Relaxed point defects in Sc4C3 (I-43d)

Each is one defect in a periodic cell, named by the atoms that it adds and removes. Nearby atoms may have rearranged, and its site needn't be the most stable one. Unless it was free, the lattice is the bulk crystal's, which may come from another functional.

One interstitial Pd atom (C30PdSc40), relaxed in r2SCAN with the lattice free:
71
Lattice="-7.2692 -7.2349 -0.0291 -7.2445 0.0045 7.2938 3.6302 25.3415 3.6704" pbc="T T T"
C 0.011 5.468 0.95
Sc -5.101 -2.161 1.417
Sc -2.169 5.832 1.448
C -4.494 0.059 1.784
C -2.756 3.668 1.793
Sc -2.201 1.524 2.068
Sc -5.11 2.224 2.103
Sc -2.232 8.8 2.145
C -0.036 9.184 2.643
C -0.014 16.279 2.915
Sc -7.097 -0.146 3.131
Sc -7.606 -3.331 3.205
Sc -0.302 11.285 3.32
Sc 0.352 14.14 3.307
Sc -0.336 18.436 3.32
C -1.863 6.365 3.615
C -5.44 11.799 3.637
C -5.41 4.559 3.657
C -1.837 13.607 3.667
Sc -3.272 4.013 3.976
Sc -3.985 6.938 3.98
Sc -3.283 11.228 3.964
Sc -3.38 18.518 3.998
Sc -4.093 14.053 4.102
C -3.618 9.091 4.531
C -10.846 -5.347 4.63
C -3.568 16.318 4.709
Sc -8.743 1.525 5.103
Sc -5.77 2.15 5.135
Sc -5.776 9.416 5.117
Sc 1.502 23.863 5.116
C -6.22 14.47 5.405
Sc -1.357 16.003 5.357
C -6.502 -0.028 5.505
C -8.145 3.668 5.455
C -6.351 7.258 5.481
C -0.724 18.109 5.545
Sc -8.673 -1.432 5.7
Sc -5.764 5.103 5.799
Sc -8.743 5.816 5.783
Sc -5.814 12.286 5.811
Sc -1.541 20.212 5.757
C -3.727 19.821 6.179
C -10.862 -1.798 6.359
C -3.631 12.699 6.351
Sc -11.212 0.361 6.902
Sc -10.542 3.322 6.904
Sc -3.349 17.781 6.936
Sc -3.978 14.863 6.963
C -1.771 21.947 6.952
C -12.706 -4.512 7.223
C -9.1 0.984 7.229
C -9.055 8.1 7.349
C -5.413 9.97 7.289
C -5.445 17.081 7.29
Sc -6.924 14.777 7.532
Sc -7.427 17.96 7.532
Sc -7.591 3.333 7.611
Sc -6.869 7.609 7.618
Sc -7.566 10.579 7.715
Pd -2 23.634 7.977
C -7.187 12.667 8.403
Sc -9.369 13.102 8.744
Sc -12.303 5.135 8.774
Sc -5.032 19.61 8.816
C -11.743 7.278 9.111
C -10.065 10.94 9.063
C -4.447 21.727 9.17
Sc -5.142 16.633 9.473
Sc -9.548 15.818 10.185
Sc -6.907 21.382 10.558
